Relaxed structures from a DFT study of a free-standing 1.15 nm thick (100) film of ZrN (Fm-3m); 5 atomic layers

They can include metastable forms, forms that only their symmetry keeps from distorting, and reference structures, such as a clean host or a free molecule. Many lattices were held, and may come from another functional.

A film (5 N and 5 Zr atoms), relaxed in PBEsol:
10
Lattice="3.2402 0 0 0 3.2402 0 0 0 24.2" pbc="T T F"
N 1.62 1.62 7.507
Zr 0 0 7.672
N 0 0 9.827
Zr 1.62 1.62 9.84
Zr 0 0 12.1
N 1.62 1.62 12.1
N 0 0 14.373
Zr 1.62 1.62 14.36
Zr 0 0 16.528
N 1.62 1.62 16.693

A film (5 N and 5 Zr atoms), relaxed in r2SCAN:
10
Lattice="3.2402 0 0 0 3.2402 0 0 0 24.2" pbc="T T F"
N 1.62 1.62 7.448
Zr 0 0 7.63
N 0 0 9.813
Zr 1.62 1.62 9.803
Zr 0 0 12.1
N 1.62 1.62 12.1
N 0 0 14.387
Zr 1.62 1.62 14.397
Zr 0 0 16.57
N 1.62 1.62 16.752
